Relaxed structures: P-43m Cu3VSe4(100) on F-43m BeSe(100)

4 cells of Cu3VSe4(100) on 10 of BeSe(100), with [001] along [02-1]; the film is strained by +3.9% and +3.9% in the plane and −2.0% along its normal. The learned potential PET-MAD placed the film on the substrate, for up to three pairs of terminations. DFT then relaxed up to 6 Å on each side of the interface, with the rest of the substrate held and the rest of the film rigid, and the same atoms of each slab alone.

The strained slab of P-43m Cu3VSe4(100) alone (48 Cu, 64 Se and 16 V atoms), relaxed in r2SCAN+rVV10:
128
Lattice="-3.6455 10.9365 0 -10.9365 -3.6455 0 0 0 34.56" pbc="T T F"
Cu -3.766 4.703 6.675
Se -1.067 1.001 7.724
Se -10.12 1.121 7.727
Se -6.593 -0.887 7.796
Se -4.665 2.937 7.831
Se -8.445 4.56 7.79
Se -2.892 6.483 7.829
Se -11.923 6.679 7.794
Se -6.457 8.534 7.79
Cu -11.004 -0.793 8.947
Cu -8.35 0.131 9.111
Cu -11.95 1.904 9.115
Cu -2.789 1.996 9.115
V -9.267 2.867 9.087
Cu -6.57 3.824 9.115
Cu -10.192 5.613 9.111
Cu -13.793 7.473 9.107
Cu -4.743 7.477 9.115
V -11.067 8.357 9.103
Cu -8.347 9.301 9.111
V -5.595 10.208 9.086
V -3.79 4.716 9.17
Se -3.68 0.147 10.42
Se -7.526 2.009 10.42
Se -11.006 3.727 10.42
Se -5.544 5.594 10.426
Se -9.316 7.481 10.419
Se -3.863 9.333 10.418
Se -9.173 -1.705 10.497
Se -2.043 3.844 10.491
Cu -9.253 2.896 11.827
Cu -5.603 10.19 11.827
Cu -3.833 4.745 11.861
Cu -11.011 8.335 11.852
Se -6.564 -0.822 13.24
Se -1.096 1.001 13.24
Se -10.117 1.15 13.239
Se -4.649 2.973 13.239
Se -8.387 4.647 13.24
Se -2.919 6.469 13.24
Se -11.939 6.619 13.239
Se -6.471 8.441 13.239
Cu -11.985 1.985 14.544
Cu -6.517 3.807 14.544
Cu -13.808 7.453 14.544
Cu -8.34 9.275 14.544
Cu -8.343 0.163 14.564
Cu -2.875 1.986 14.564
V -9.25 2.898 14.552
V -3.782 4.721 14.552
Cu -10.166 5.632 14.564
Cu -4.697 7.454 14.564
V -11.073 8.367 14.552
V -5.605 10.189 14.552
Se -9.176 -1.705 15.865
Se -3.707 0.118 15.865
Se -7.505 2.033 15.868
Se -10.998 3.763 15.865
Se -2.037 3.856 15.868
Se -5.53 5.586 15.865
Se -9.328 7.501 15.868
Se -3.859 9.324 15.868
Cu -9.254 2.898 17.27
Cu -3.785 4.721 17.27
Cu -11.076 8.367 17.27
Cu -5.608 10.189 17.27
Se -6.564 -0.822 18.678
Se -1.096 1.001 18.678
Se -10.117 1.15 18.676
Se -4.649 2.973 18.676
Se -8.387 4.647 18.678
Se -2.919 6.469 18.678
Se -11.939 6.619 18.676
Se -6.471 8.441 18.676
Cu -8.343 0.163 20.001
Cu -11.985 1.985 19.981
Cu -2.875 1.986 20.001
V -9.25 2.898 19.989
Cu -6.517 3.807 19.981
V -3.782 4.721 19.989
Cu -10.166 5.632 20.001
Cu -13.808 7.453 19.981
Cu -4.697 7.454 20.001
V -11.073 8.367 19.989
Cu -8.34 9.275 19.981
V -5.605 10.189 19.989
Se -9.176 -1.705 21.302
Se -3.707 0.118 21.302
Se -7.505 2.033 21.305
Se -10.998 3.763 21.302
Se -2.037 3.856 21.305
Se -5.53 5.586 21.302
Se -9.328 7.501 21.305
Se -3.859 9.324 21.305
Cu -9.254 2.898 22.708
Cu -3.785 4.721 22.708
Cu -11.076 8.367 22.708
Cu -5.608 10.189 22.708
Se -6.562 -0.83 24.132
Se -1.093 0.998 24.108
Se -10.123 1.158 24.111
Se -4.652 2.984 24.135
Se -8.384 4.643 24.108
Se -2.917 6.461 24.132
Se -11.943 6.629 24.135
Se -6.477 8.449 24.111
Cu -8.371 0.137 25.443
Cu -11.998 1.946 25.438
Cu -2.839 2.023 25.445
V -9.252 2.902 25.386
Cu -6.51 3.862 25.435
Cu -10.13 5.668 25.445
Cu -4.725 7.427 25.443
Cu -13.801 7.507 25.435
Cu -8.352 9.237 25.438
V -5.606 10.193 25.386
V -3.783 4.723 25.481
V -11.074 8.369 25.481
Se -3.74 0.145 26.738
Se -7.474 2.017 26.745
Se -11.031 3.791 26.738
Se -3.829 9.308 26.745
Se -9.139 -1.712 26.77
Se -2.071 3.87 26.774
Se -5.493 5.579 26.77
Se -9.362 7.515 26.774
Cu -9.258 2.898 27.888
Cu -5.612 10.189 27.888

The interface (70 Be, 48 Cu, 134 Se and 16 V atoms), relaxed in r2SCAN+rVV10:
268
Lattice="-3.6455 10.9365 0 -10.9365 -3.6455 0 0 0 56" pbc="T T F"
Se -5.472 -0.001 7.308
Se -9.117 3.645 7.308
Se -1.826 3.645 7.308
Se -12.763 7.29 7.308
Se -5.472 7.29 7.308
Be -11.416 -0.001 8.858
Be -6.823 -0.001 8.856
Be -4.125 -0.001 8.858
Be -10.468 3.644 8.856
Be -7.77 3.645 8.858
Be -3.177 3.644 8.856
Be -14.114 7.29 8.856
Be -11.416 7.29 8.858
Be -6.823 7.29 8.856
Be -4.125 7.29 8.858
Se -10.936 -1.824 10.013
Se -7.295 -1.823 10.014
Se -10.94 1.822 10.014
Se -7.291 1.821 10.013
Se -3.649 1.822 10.014
Se -10.936 5.466 10.013
Se -7.295 5.468 10.014
Se -3.645 5.466 10.013
Se -7.291 9.112 10.013
Se -3.649 9.113 10.014
Be -9.116 -1.798 11.314
Be -12.761 1.847 11.314
Be -9.115 1.795 11.31
Be -5.47 1.847 11.314
Be -1.824 1.795 11.31
Be -12.761 5.441 11.31
Be -5.47 5.441 11.31
Be -9.116 5.493 11.314
Be -9.115 9.086 11.31
Be -5.47 9.138 11.314
Se -9.113 0 12.604
Se -5.468 -0.004 12.581
Se -1.822 0 12.604
Se -12.758 3.645 12.604
Se -9.113 3.642 12.581
Se -5.468 3.645 12.604
Se -1.822 3.642 12.581
Se -12.758 7.287 12.581
Se -9.113 7.291 12.604
Se -5.468 7.287 12.581
Be -10.937 0 13.872
Be -7.291 0 13.872
Be -3.646 0 13.872
Be 0 0 13.872
Be -10.937 3.646 13.872
Be -7.291 3.646 13.872
Be -3.646 3.646 13.872
Be -10.937 7.291 13.872
Be -7.291 7.291 13.872
Be -3.646 7.291 13.872
Se -10.937 -1.823 15.161
Se -7.291 -1.823 15.161
Se -10.937 1.823 15.161
Se -7.291 1.823 15.161
Se -3.646 1.823 15.161
Se -10.937 5.468 15.161
Se -7.291 5.468 15.161
Se -3.646 5.468 15.161
Se -7.291 9.114 15.161
Se -3.646 9.114 15.161
Be -9.114 -1.823 16.45
Be -5.468 -1.823 16.45
Be -9.114 1.823 16.45
Be -5.468 1.823 16.45
Be -1.823 1.823 16.45
Be -12.759 5.468 16.45
Be -9.114 5.468 16.45
Be -5.468 5.468 16.45
Be -1.823 5.468 16.45
Be -5.468 9.114 16.45
Se -9.114 0 17.738
Se -5.468 0 17.738
Se -1.823 0 17.738
Se -12.759 3.646 17.738
Se -9.114 3.645 17.738
Se -5.468 3.646 17.738
Se -1.823 3.646 17.738
Se -12.759 7.291 17.738
Se -9.114 7.291 17.738
Se -5.468 7.291 17.738
Be -10.937 0 19.027
Be -7.291 0 19.027
Be -3.646 0 19.027
Be 0 0 19.027
Be -10.937 3.646 19.027
Be -7.291 3.646 19.027
Be -3.646 3.646 19.027
Be -10.937 7.291 19.027
Be -7.291 7.291 19.027
Be -3.646 7.291 19.027
Se -10.933 -1.823 20.328
Se -7.291 -1.822 20.305
Se -10.938 1.823 20.305
Se -7.29 1.828 20.317
Se -3.647 1.825 20.302
Se -10.938 5.465 20.314
Se -7.29 5.469 20.305
Se -3.645 5.469 20.328
Se -7.295 9.115 20.328
Se -3.644 9.112 20.302
Be -9.082 -1.823 21.604
Be -5.5 -1.819 21.605
Be -12.734 1.811 21.605
Be -9.132 1.82 21.585
Be -5.449 1.833 21.591
Be -1.849 1.824 21.6
Be -12.778 5.461 21.589
Be -9.098 5.475 21.583
Be -5.493 5.481 21.604
Be -5.442 9.115 21.599
Se -9.102 0.013 22.899
Se -5.469 0.022 22.903
Se -1.821 0.001 22.894
Se -12.772 3.643 22.907
Se -9.118 3.65 22.89
Se -1.818 3.638 22.911
Se -5.456 3.652 22.91
Se -12.757 7.272 22.9
Se -9.126 7.281 22.898
Se -5.472 7.3 22.908
Be -3.64 -0.482 24.05
Be -7.281 3.251 24.046
Be -10.939 -3.164 24.051
Be -10.924 -0.482 24.069
Be -7.28 0.455 24.057
Be -10.955 4.048 24.054
Be -3.627 4.121 24.095
Be -10.946 6.844 24.058
Be -3.662 6.823 24.092
Be -7.303 7.777 24.063
Se -10.838 -1.834 25.594
Se -7.468 1.862 25.59
Se -10.775 5.441 25.598
Se -3.636 5.474 25.629
Se -7.383 9.125 25.592
Cu -5.923 1.928 27.348
Cu -12.341 5.479 27.341
Se -10.162 1.715 28.491
Se -4.709 3.554 28.512
Se -8.123 5.737 28.491
Se -2.651 7.526 28.512
Se -6.409 0.058 28.692
Se -0.957 1.951 28.692
Se -11.882 7.374 28.666
Se -6.401 9.15 28.703
Cu -11.826 2.82 29.841
Cu -6.464 4.627 29.843
V -11.016 0.07 29.878
Cu -8.316 1.015 29.888
V -5.538 1.855 29.931
Cu -2.811 2.814 29.934
V -12.755 5.587 29.92
Cu -9.977 6.433 29.88
V -7.275 7.379 29.882
Cu -4.544 8.279 29.933
Cu -10.104 -2.64 29.976
Cu -4.539 -0.85 29.998
Se -9.268 -0.756 31.24
Se -7.278 2.779 31.2
Se -1.816 4.646 31.187
Se -11.014 4.671 31.195
Se -5.537 6.447 31.189
Se -9.027 8.197 31.244
Se -3.788 1.06 31.262
Se -3.563 10.038 31.252
Cu -11.028 0.113 32.609
Cu -5.55 1.929 32.627
Cu -12.742 5.522 32.623
Cu -7.261 7.334 32.61
Se -6.366 0.153 34.014
Se -10.104 1.827 34.016
Se -0.897 1.976 34.014
Se -4.636 3.649 34.016
Se -8.188 5.622 34.014
Se -11.927 7.295 34.016
Se -2.72 7.444 34.014
Se -6.459 9.118 34.016
Cu -10.06 -2.656 35.339
Cu -4.592 -0.834 35.339
V -10.968 0.078 35.327
Cu -8.235 0.987 35.319
V -5.499 1.901 35.327
Cu -11.883 2.812 35.339
Cu -2.766 2.81 35.319
Cu -6.415 4.635 35.339
V -12.79 5.547 35.327
Cu -10.057 6.456 35.319
V -7.322 7.369 35.327
Cu -4.589 8.278 35.319
Se -9.222 -0.787 36.643
Se -3.754 1.036 36.643
Se -7.247 2.766 36.64
Se -1.779 4.589 36.64
Se -11.045 4.681 36.643
Se -5.577 6.504 36.643
Se -9.07 8.234 36.64
Se -3.602 10.057 36.64
Cu -10.971 0.079 38.045
Cu -5.503 1.901 38.045
Cu -12.793 5.547 38.045
Cu -7.325 7.369 38.045
Se -6.366 0.153 39.451
Se -10.104 1.827 39.453
Se -0.897 1.976 39.451
Se -4.636 3.649 39.453
Se -8.188 5.622 39.451
Se -11.927 7.295 39.453
Se -2.72 7.444 39.451
Se -6.459 9.118 39.453
Cu -10.06 -2.656 40.776
Cu -4.592 -0.834 40.776
V -10.968 0.078 40.764
Cu -8.235 0.987 40.756
V -5.499 1.901 40.764
Cu -11.883 2.812 40.776
Cu -2.766 2.81 40.756
Cu -6.415 4.635 40.776
V -12.79 5.547 40.764
Cu -10.057 6.456 40.756
V -7.322 7.369 40.764
Cu -4.589 8.278 40.756
Se -9.222 -0.787 42.081
Se -3.754 1.036 42.081
Se -7.247 2.766 42.077
Se -1.779 4.589 42.077
Se -11.045 4.681 42.081
Se -5.577 6.504 42.081
Se -9.07 8.234 42.077
Se -3.602 10.057 42.077
Cu -10.971 0.079 43.483
Cu -5.503 1.901 43.483
Cu -12.793 5.547 43.483
Cu -7.325 7.369 43.483
Se -6.37 0.164 44.91
Se -10.101 1.823 44.883
Se -0.903 1.984 44.886
Se -4.634 3.641 44.907
Se -8.194 5.629 44.886
Se -11.925 7.286 44.907
Se -2.724 7.455 44.91
Se -6.456 9.114 44.883
Cu -10.088 -2.683 46.218
Cu -4.557 -0.797 46.22
V -10.969 0.082 46.161
Cu -8.228 1.042 46.21
Cu -11.848 2.848 46.22
Cu -2.779 2.772 46.213
Cu -6.442 4.608 46.218
Cu -10.07 6.417 46.213
V -7.323 7.373 46.161
Cu -4.582 8.333 46.21
V -5.5 1.903 46.256
V -12.791 5.549 46.256
Se -9.192 -0.803 47.52
Se -3.789 1.05 47.549
Se -7.21 2.759 47.545
Se -1.812 4.616 47.514
Se -11.08 4.695 47.549
Se -5.546 6.488 47.52
Se -9.103 8.262 47.514
Se -3.565 10.05 47.545
Cu -10.975 0.078 48.663
Cu -7.33 7.369 48.663
